Relaxed structures: Pnma Ba3GeO(010) on Pm-3m LaAlO3(100)

1 cell of Ba3GeO(010) on 4 of LaAlO3(100), with [001] along [010]; the film is strained by +0.6% and −0.5% in the plane and +0.1% along its normal. The learned potential PET-MAD placed the film on the substrate, for up to three pairs of terminations. DFT then relaxed up to 6 Å on each side of the interface, with the rest of the substrate held and the rest of the film rigid, and the same atoms of each slab alone.

The interface (20 Al, 30 Ba, 10 Ge, 20 La and 70 O atoms), relaxed in r2SCAN+rVV10:
150
Lattice="7.5497 0 0 0 7.5497 0 0 0 60.48" pbc="T T F"
O 5.934 1.886 7.564
O 5.935 5.662 7.564
La 7.214 0.001 7.775
La 7.213 3.775 7.774
O 1.81 0 9.255
O 1.813 3.774 9.257
O 0.097 1.887 9.41
Al 5.506 1.888 9.407
O 0.097 5.66 9.409
Al 5.505 5.664 9.407
O 5.719 0 9.548
O 5.716 3.775 9.547
Al 1.943 1.887 9.593
O 3.734 1.888 9.649
Al 1.943 5.662 9.593
O 3.733 5.665 9.647
La 3.81 0.002 11.339
La 3.811 3.779 11.337
La 7.515 0.005 11.373
O 1.842 1.884 11.394
O 5.708 1.887 11.36
La 7.513 3.778 11.372
O 1.843 5.661 11.394
O 5.706 5.66 11.36
O 1.887 0 13.259
O 5.662 0 13.259
O 0 1.887 13.259
Al 1.887 1.887 13.259
O 3.775 1.887 13.259
Al 5.662 1.887 13.259
O 1.887 3.775 13.259
O 5.662 3.775 13.259
O 0 5.662 13.259
Al 1.887 5.662 13.259
O 3.775 5.662 13.259
Al 5.662 5.662 13.259
La 0 0 15.146
La 3.775 0 15.146
O 1.887 1.887 15.146
O 5.662 1.887 15.146
La 0 3.775 15.146
La 3.775 3.775 15.146
O 1.887 5.662 15.146
O 5.662 5.662 15.146
O 1.887 0 17.033
O 5.662 0 17.033
O 0 1.887 17.033
Al 1.887 1.887 17.033
O 3.775 1.887 17.033
Al 5.662 1.887 17.033
O 1.887 3.775 17.033
O 5.662 3.775 17.033
O 0 5.662 17.033
Al 1.887 5.662 17.033
O 3.775 5.662 17.033
Al 5.662 5.662 17.033
La 0 0 18.921
La 3.775 0 18.921
O 1.887 1.887 18.921
O 5.662 1.887 18.921
La 0 3.775 18.921
La 3.775 3.775 18.921
O 1.887 5.662 18.921
O 5.662 5.662 18.921
O 1.887 0.002 20.815
O 5.665 0.003 20.816
O 0.002 1.892 20.78
Al 1.874 1.887 20.801
O 3.775 1.885 20.85
Al 5.678 1.888 20.816
O 1.894 3.775 20.823
O 5.658 3.773 20.812
O 0.004 5.659 20.825
Al 1.885 5.664 20.817
O 3.774 5.666 20.798
Al 5.668 5.663 20.797
La 0.018 0.019 22.732
La 3.76 0.014 22.68
O 1.823 1.883 22.689
O 5.735 1.891 22.721
La 0.018 3.759 22.732
La 3.761 3.763 22.674
O 1.911 5.672 22.723
O 5.647 5.66 22.673
O 3.8 1.889 24.429
O 1.928 3.797 24.527
Al 5.681 5.665 24.459
O 1.93 7.534 24.547
Al 1.868 1.891 24.565
Al 5.673 1.886 24.648
O 7.535 1.889 24.615
O 7.514 5.664 24.646
O 5.619 3.821 24.694
Al 1.863 5.665 24.653
O 3.834 5.662 24.701
O 5.619 7.506 24.688
La 3.681 0.081 26.378
O 2.111 1.906 26.376
La 3.695 3.713 26.355
O 5.415 1.885 26.603
O 2.015 5.657 26.607
Ba 0.051 0.072 26.718
Ba 0.055 3.699 26.717
Ge 5.537 5.598 28.904
Ba 5.228 1.921 29.345
Ba 2.249 5.699 29.33
Ge 1.957 1.663 29.546
Ba 7.184 7.174 31.496
Ba 0.255 3.421 31.608
O 5.645 1.829 31.962
O 1.815 5.601 31.965
Ba 3.98 3.982 32.346
Ba 3.441 0.202 32.353
Ba 6.132 1.727 34.625
Ge 1.878 2.063 34.625
Ba 1.282 5.486 34.625
Ge 5.554 5.815 34.624
Ba 3.438 0.203 36.899
Ba 3.981 3.983 36.904
O 5.594 1.824 37.301
O 1.819 5.597 37.305
Ba 0.202 3.438 37.707
Ba 7.209 7.216 37.702
Ge 1.757 1.576 39.979
Ba 5.053 1.921 39.979
Ge 5.642 5.382 39.981
Ba 2.359 5.707 39.979
Ba 0.2 3.441 42.252
Ba 7.214 7.218 42.256
O 5.593 1.822 42.658
O 1.821 5.597 42.653
Ba 3.441 0.202 43.061
Ba 3.98 3.982 43.053
Ba 6.132 1.727 45.333
Ge 1.878 2.063 45.333
Ba 1.282 5.486 45.333
Ge 5.554 5.815 45.332
Ba 3.438 0.203 47.606
Ba 3.981 3.983 47.611
O 5.521 1.815 48.002
O 1.88 5.588 48.104
Ba 0.142 3.438 48.447
Ba 7.186 7.253 48.426
Ge 5.698 5.341 50.578
Ge 1.533 1.484 50.674
Ba 2.497 5.745 50.656
Ba 4.748 1.954 50.844
Ba 7.539 3.421 52.801
Ba 7.075 7.266 52.896
O 6.002 1.719 52.974

The strained slab of Pnma Ba3GeO(010) alone (30 Ba, 10 Ge and 10 O atoms), relaxed in r2SCAN+rVV10:
50
Lattice="7.5497 0 0 0 7.5497 0 0 0 40.32" pbc="T T F"
O 6.069 1.781 7.127
Ba 7.111 7.307 7.224
Ba 0.049 3.483 7.319
Ba 4.817 1.983 9.289
Ge 1.571 1.541 9.444
Ge 5.753 5.401 9.536
Ba 2.526 5.764 9.496
Ba 0.18 3.501 11.694
Ba 7.246 7.315 11.714
O 1.938 5.646 12.024
O 5.583 1.87 12.132
Ba 3.495 0.251 12.53
Ba 4.034 4.031 12.522
Ba 6.186 1.775 14.802
Ge 1.933 2.112 14.802
Ba 1.336 5.535 14.802
Ge 5.608 5.864 14.801
Ba 3.492 0.252 17.075
Ba 4.035 4.032 17.081
O 5.648 1.873 17.478
O 1.873 5.646 17.482
Ba 0.256 3.486 17.884
Ba 7.263 7.264 17.878
Ge 1.811 1.625 20.156
Ba 5.107 1.97 20.156
Ge 5.696 5.431 20.158
Ba 2.413 5.756 20.156
Ba 0.254 3.49 22.429
Ba 7.268 7.267 22.433
O 5.647 1.871 22.835
O 1.875 5.646 22.83
Ba 3.495 0.251 23.238
Ba 4.034 4.031 23.23
Ba 6.186 1.775 25.509
Ge 1.933 2.112 25.51
Ba 1.336 5.535 25.51
Ge 5.608 5.864 25.508
Ba 3.492 0.252 27.783
Ba 4.035 4.032 27.788
O 5.575 1.864 28.179
O 1.934 5.637 28.28
Ba 0.197 3.486 28.623
Ba 7.24 7.301 28.603
Ge 5.752 5.39 30.755
Ba 2.551 5.793 30.833
Ge 1.587 1.533 30.851
Ba 4.803 2.002 31.021
Ba 0.044 3.47 32.978
Ba 7.129 7.314 33.073
O 6.056 1.768 33.151

The interface (20 Al, 30 Ba, 10 Ge, 20 La and 70 O atoms), relaxed in r2SCAN+rVV10:
150
Lattice="7.5497 0 0 0 7.5497 0 0 0 60.48" pbc="T T F"
Al 5.663 1.917 7.613
O 0.111 2.016 7.56
O 3.663 2.019 7.558
O 0.109 5.532 7.559
O 3.662 5.53 7.559
Al 5.663 5.633 7.614
O 5.662 7.549 7.571
Al 1.887 1.713 7.719
O 5.663 3.774 7.66
Al 1.886 5.838 7.72
O 1.888 0 7.849
La 3.849 0.001 9.44
La 7.475 0.002 9.44
La 3.841 3.777 9.434
La 7.483 3.776 9.435
O 5.661 1.831 9.456
O 1.887 2.134 9.463
O 1.887 5.41 9.462
O 5.661 5.715 9.456
O 1.886 7.548 11.229
Al 1.888 1.913 11.346
O 3.782 1.868 11.344
O 7.543 1.874 11.344
O 5.661 3.774 11.314
Al 1.888 5.634 11.346
O 3.781 5.678 11.343
O 7.543 5.672 11.344
Al 5.662 1.879 11.365
Al 5.662 5.668 11.364
O 5.666 7.549 11.374
O 1.892 3.774 11.48
La 0 0 13.227
La 3.775 0 13.227
O 1.887 1.887 13.227
O 5.662 1.887 13.227
La 0 3.775 13.227
La 3.775 3.775 13.227
O 1.887 5.662 13.227
O 5.662 5.662 13.227
O 1.887 0 15.114
O 5.662 0 15.114
O 0 1.887 15.114
Al 1.887 1.887 15.114
O 3.775 1.887 15.114
Al 5.662 1.887 15.114
O 1.887 3.775 15.114
O 5.662 3.775 15.114
O 0 5.662 15.114
Al 1.887 5.662 15.114
O 3.775 5.662 15.114
Al 5.662 5.662 15.114
La 0 0 17.002
La 3.775 0 17.002
O 1.887 1.887 17.002
O 5.662 1.887 17.002
La 0 3.775 17.002
La 3.775 3.775 17.002
O 1.887 5.662 17.002
O 5.662 5.662 17.002
O 1.887 0 18.889
O 5.662 0 18.889
O 0 1.887 18.889
Al 1.887 1.887 18.889
O 3.775 1.887 18.889
Al 5.662 1.887 18.889
O 1.887 3.775 18.889
O 5.662 3.775 18.889
O 0 5.662 18.889
Al 1.887 5.662 18.889
O 3.775 5.662 18.889
Al 5.662 5.662 18.889
O 1.879 1.899 20.778
O 5.669 1.875 20.778
La 0.001 3.778 20.791
La 3.774 3.779 20.755
O 1.894 5.65 20.786
O 5.655 5.673 20.786
La 3.776 7.542 20.791
La 7.548 7.544 20.757
O 3.775 1.916 22.624
O 5.642 3.777 22.644
O 1.867 7.544 22.643
O 0 1.853 22.651
Al 1.89 1.881 22.673
Al 5.663 1.887 22.673
O 1.91 3.777 22.686
O 3.775 5.639 22.701
O 0.001 5.682 22.673
Al 1.889 5.663 22.709
Al 5.665 5.658 22.71
O 5.685 7.545 22.686
La 0.015 0.028 24.408
La 3.789 3.713 24.407
La 3.787 0.032 24.627
O 1.897 1.86 24.571
O 5.632 1.92 24.572
La 0.01 3.726 24.62
O 5.676 5.634 24.636
O 1.858 5.703 24.635
O 0.038 4.016 26.745
O 3.814 7.239 26.747
Ba 5.66 5.563 27.447
Ba 1.867 5.716 27.441
Ba 3.934 0.717 29.18
Ba 0.158 2.981 29.174
Ge 3.696 3.857 29.447
Ge 7.475 7.402 29.462
Ba 5.577 5.403 31.633
Ba 1.803 5.823 31.636
O 0.09 3.687 31.969
O 3.864 7.537 31.972
Ba 5.998 1.567 32.376
Ba 2.218 2.106 32.384
Ge 4.079 3.668 34.656
Ba 7.502 4.265 34.656
Ba 3.743 6.964 34.656
Ge 0.281 7.543 34.655
Ba 5.999 1.566 36.935
Ba 2.219 2.109 36.929
O 0.064 3.728 37.336
O 3.84 7.502 37.332
Ba 5.454 5.345 37.738
Ba 1.682 5.887 37.732
Ba 3.937 0.493 40.01
Ba 0.173 3.188 40.01
Ge 3.592 3.79 40.01
Ge 7.398 7.454 40.012
Ba 5.457 5.347 42.283
Ba 1.685 5.883 42.287
O 0.063 3.726 42.684
O 3.838 7.504 42.689
Ba 5.998 1.567 43.084
Ba 2.218 2.106 43.092
Ge 4.079 3.668 45.364
Ba 7.502 4.265 45.364
Ba 3.743 6.964 45.363
Ge 0.281 7.543 45.362
Ba 5.999 1.566 47.642
Ba 2.219 2.109 47.637
O 3.831 0.026 48.033
O 0.054 3.667 48.135
Ba 5.454 5.404 48.477
Ba 1.719 5.91 48.457
Ge 7.357 7.398 50.609
Ba 0.211 3.05 50.687
Ge 3.5 4.013 50.705
Ba 3.97 0.798 50.875
Ba 5.437 5.557 52.832
Ba 1.732 6.022 52.927
O 3.735 7.095 53.005

The interface (20 Al, 30 Ba, 10 Ge, 20 La and 70 O atoms), relaxed in r2SCAN+rVV10:
150
Lattice="7.5497 0 0 0 7.5497 0 0 0 60.48" pbc="T T F"
O 5.663 3.775 7.061
O 1.887 1.883 8.367
La 3.934 3.773 8.355
La 7.397 3.777 8.353
O 1.878 5.673 8.367
O 5.656 1.515 8.515
O 5.662 6.032 8.517
La 3.807 -0.001 8.635
La 7.521 7.549 8.635
O 5.663 3.773 10.146
O 1.889 0 10.333
O 0 1.873 10.348
Al 1.887 1.929 10.298
Al 1.886 5.62 10.298
O 3.774 5.673 10.348
O 3.774 1.874 10.351
Al 5.662 1.863 10.377
O 1.887 3.775 10.432
O 0 5.674 10.353
Al 5.662 5.685 10.377
O 5.662 7.548 10.639
O 1.886 1.855 12.247
O 5.664 2.01 12.248
La 0.015 3.777 12.239
La 3.756 3.777 12.238
O 5.661 5.537 12.248
O 1.888 5.694 12.247
La 0.033 0.003 12.27
La 3.739 0.002 12.269
O 1.887 0 14.135
O 5.662 0 14.135
O 0 1.887 14.135
Al 1.887 1.887 14.135
O 3.775 1.887 14.135
Al 5.662 1.887 14.135
O 1.887 3.775 14.135
O 5.662 3.775 14.135
O 0 5.662 14.135
Al 1.887 5.662 14.135
O 3.775 5.662 14.135
Al 5.662 5.662 14.135
La 0 0 16.023
La 3.775 0 16.023
O 1.887 1.887 16.023
O 5.662 1.887 16.023
La 0 3.775 16.023
La 3.775 3.775 16.023
O 1.887 5.662 16.023
O 5.662 5.662 16.023
O 1.887 0 17.91
O 5.662 0 17.91
O 0 1.887 17.91
Al 1.887 1.887 17.91
O 3.775 1.887 17.91
Al 5.662 1.887 17.91
O 1.887 3.775 17.91
O 5.662 3.775 17.91
O 0 5.662 17.91
Al 1.887 5.662 17.91
O 3.775 5.662 17.91
Al 5.662 5.662 17.91
La 0 0 19.798
La 3.775 0 19.798
O 1.887 1.887 19.798
O 5.662 1.887 19.798
La 0 3.775 19.798
La 3.775 3.775 19.798
O 1.887 5.662 19.798
O 5.662 5.662 19.798
O 5.654 3.777 21.599
O 1.88 0.002 21.662
Al 1.888 1.882 21.667
O 3.78 1.868 21.686
Al 5.662 1.912 21.705
O 7.545 1.884 21.684
O 1.895 3.78 21.679
Al 5.663 5.635 21.703
Al 1.888 5.673 21.663
O 3.784 5.684 21.691
O 7.542 5.669 21.694
O 5.67 7.544 21.828
O 1.887 1.902 23.547
O 1.894 5.676 23.534
O 5.662 2.126 23.635
La 0.037 3.801 23.576
La 3.74 3.802 23.576
La 0.029 7.521 23.608
La 3.75 7.518 23.607
O 5.66 5.401 23.668
O 5.662 7.541 25.183
Al 1.893 1.891 25.338
O 1.89 0.059 25.388
Al 5.659 1.691 25.436
O 0.025 5.589 25.362
O 3.756 5.587 25.377
Al 1.887 5.723 25.374
O 3.855 2.045 25.517
O 7.465 2.042 25.518
O 1.887 3.75 25.536
Al 5.67 5.843 25.567
O 5.683 5.288 27.229
Ba 0.049 3.809 27.629
Ba 3.729 3.884 27.623
Ba 5.816 6.362 29.587
Ba 2.055 1.061 29.672
Ge 5.627 2.013 29.691
Ge 1.866 5.495 29.882
Ba 7.485 3.46 31.954
Ba 3.753 3.861 31.975
O 2.022 1.688 32.241
O 5.79 5.595 32.355
Ba 4.156 0.134 32.765
Ba 0.386 7.144 32.757
Ge 6.017 1.696 35.037
Ba 1.891 2.293 35.037
Ba 5.681 4.992 35.036
Ge 2.22 5.571 35.035
Ba 4.157 0.137 37.31
Ba 0.388 7.143 37.315
O 2.002 1.756 37.717
O 5.778 5.53 37.713
Ba 7.392 3.373 38.118
Ba 3.62 3.915 38.113
Ba 2.111 1.216 40.391
Ge 5.53 1.818 40.391
Ge 1.787 5.482 40.393
Ba 5.875 6.071 40.391
Ba 7.395 3.375 42.664
Ba 3.623 3.91 42.667
O 2.001 1.754 43.065
O 5.776 5.532 43.069
Ba 4.156 0.134 43.472
Ba 0.386 7.144 43.465
Ge 6.017 1.696 45.745
Ba 1.891 2.293 45.745
Ba 5.681 4.992 45.744
Ge 2.22 5.571 45.743
Ba 4.157 0.137 48.018
Ba 0.388 7.143 48.023
O 5.769 5.604 48.414
O 1.993 1.694 48.515
Ba 3.657 3.938 48.837
Ba 7.392 3.432 48.858
Ge 1.746 5.426 50.989
Ba 2.149 1.078 51.068
Ge 5.438 2.041 51.086
Ba 5.908 6.376 51.255
Ba 7.375 3.585 53.213
Ba 3.67 4.05 53.307
O 5.673 5.123 53.385
